Relaxed crystal structures

Tl2Hg(SeO3)2 (R-3m), relaxed in r2SCAN:
{"group": "R-3m", "cell": {"a": 5.8, "c": 19.729}, "sites": [["Tl", "6c", 0, 0, 0.1949], ["Hg", "3a", 0, 0, 0], ["Se", "6c", 0, 0, 0.3761], ["O", "18h", 0.1534, 0.8466, 0.587]]}

ZnSeO4 (Cmcm), relaxed in r2SCAN:
{"group": "Cmcm", "cell": {"a": 5.483, "b": 8.142, "c": 6.529}, "sites": [["Zn", "4a", 0, 0, 0], ["Se", "4c", 0, 0.3509, 0.25], ["O", "8f", 0, 0.2437, 0.0392], ["O", "8g", 0.2456, 0.4723, 0.25]]}

Ti(SeO3)2 (P-3), relaxed in r2SCAN:
{"group": "P-3", "cell": {"a": 5.049, "c": 6.026}, "sites": [["Ti", "1a", 0, 0, 0], ["Se", "2d", "1/3", "2/3", 0.3054], ["O", "6g", 0.2819, 0.3393, 0.1877]]}

YAlSeO6 (P312), relaxed in r2SCAN:
{"group": "P312", "cell": {"a": 4.853, "c": 4.876}, "sites": [["Y", "1a", 0, 0, 0], ["Al", "1d", "1/3", "2/3", 0.5], ["Se", "1f", "2/3", "1/3", 0.5], ["O", "6l", 0.3779, 0.3639, 0.2911]]}

YGaSeO6 (P312), relaxed in r2SCAN:
{"group": "P312", "cell": {"a": 4.947, "c": 4.857}, "sites": [["Y", "1a", 0, 0, 0], ["Ga", "1d", "1/3", "2/3", 0.5], ["Se", "1f", "2/3", "1/3", 0.5], ["O", "6l", 0.3796, 0.3549, 0.2876]]}

TiO(SeO3) (P-1), relaxed in r2SCAN:
{"group": "P-1", "cell": {"a": 6.539, "b": 6.564, "c": 3.804, "alpha": 90.44, "beta": 90.03, "gamma": 80.26}, "sites": [["Ti", "2i", 0.1936, 0.8018, 0.0518], ["Se", "2i", 0.29, 0.2876, 0.1985], ["O", "2i", 0.1864, 0.8084, 0.4997], ["O", "2i", 0.1338, 0.1304, -0.0041], ["O", "2i", 0.492, 0.7934, 0.0356], ["O", "2i", 0.2073, 0.5071, 0.9708]]}

Zr(SeO3)2 (P-3), relaxed in r2SCAN:
{"group": "P-3", "cell": {"a": 5.327, "c": 5.888}, "sites": [["Zr", "1a", 0, 0, 0], ["Se", "2d", "1/3", "2/3", 0.3291], ["O", "6g", 0.2676, 0.3529, 0.2047]]}

Sc(IO3)(SeO3) (P3), relaxed in r2SCAN:
{"group": "P3", "cell": {"a": 5.375, "c": 5.582}, "sites": [["Sc", "1a", 0, 0, 0], ["Se", "1b", "1/3", "2/3", 0.3195], ["I", "1c", "2/3", "1/3", 0.6198], ["O", "3d", 0.2831, 0.3565, 0.1951], ["O", "3d", 0.7255, 0.6596, 0.761]]}

Sn(SeO3)2 (P-3), relaxed in r2SCAN:
{"group": "P-3", "cell": {"a": 5.016, "c": 6.318}, "sites": [["Sn", "1a", 0, 0, 0], ["Se", "2d", "1/3", "2/3", 0.3048], ["O", "6g", 0.3079, 0.3461, 0.1937]]}
